Relaxed point defects in Tm2Te3 (Fddd)

Each is one defect in a periodic cell, named by the atoms that it adds and removes. Nearby atoms may have rearranged, and its site needn't be the most stable one. Unless it was free, the lattice is the bulk crystal's, which may come from another functional.

One interstitial H atom (HTe36Tm24, charge +1), relaxed in r2SCAN:
61
Lattice="12.1542 0 0 6.0771 0 -12.8864 6.0771 12.9436 0" pbc="T T T"
Tm 7.589 1.066 -11.927
Te 16.719 1.05 -11.783
Te 10.609 1.103 -11.776
Te 10.634 5.346 -11.754
Tm 13.668 5.397 -11.792
Te 16.702 5.392 -11.761
Te 10.639 9.722 -11.763
Te 16.723 9.675 -11.773
Tm 19.757 9.675 -11.803
Tm 16.618 3.203 -9.671
Tm 10.661 7.544 -9.663
Tm 16.712 11.858 -9.667
Tm 10.731 3.208 -9.618
Te 13.673 3.211 -9.646
Te 7.597 3.283 -9.64
H 7.597 5.023 -9.644
Tm 16.684 7.548 -9.627
Te 19.746 7.472 -9.647
Te 13.671 7.553 -9.647
Te 19.745 11.805 -9.644
Tm 10.627 11.861 -9.622
Te 13.672 12.025 -9.648
Te 4.577 1.098 -7.509
Te 10.62 1.051 -7.508
Te 16.706 5.346 -7.537
Te 10.639 5.394 -7.526
Tm 13.674 5.398 -7.498
Te 10.619 9.672 -7.52
Te 16.707 9.719 -7.524
Tm 19.742 9.67 -7.487
Tm 7.6 1.063 -7.361
Tm 4.554 3.235 -5.325
Te 7.592 3.223 -5.297
Te 13.68 3.248 -5.344
Te 7.598 7.544 -5.328
Tm 10.63 7.538 -5.333
Te 13.664 7.533 -5.347
Tm 16.718 11.842 -5.331
Te 19.747 11.821 -5.339
Te 13.676 11.866 -5.308
Tm 13.668 1.063 -3.253
Te 4.554 1.068 -3.203
Te 10.629 1.06 -3.202
Te 4.556 5.397 -3.202
Tm 7.595 5.392 -3.192
Te 10.635 5.38 -3.203
Tm 13.672 5.395 -3.211
Tm 7.597 9.682 -3.193
Te 10.632 9.696 -3.197
Tm 13.669 9.678 -3.205
Te 16.71 9.687 -3.201
Tm 7.593 1.069 -3.15
Tm 4.557 3.234 -1.079
Te 7.59 3.247 -1.056
Te 13.669 3.219 -1.107
Te 7.605 7.531 -1.056
Tm 10.64 7.535 -1.068
Te 13.675 7.539 -1.07
Te 13.674 11.821 -1.065
Tm 16.703 11.841 -1.074
Te 7.594 11.864 -1.086
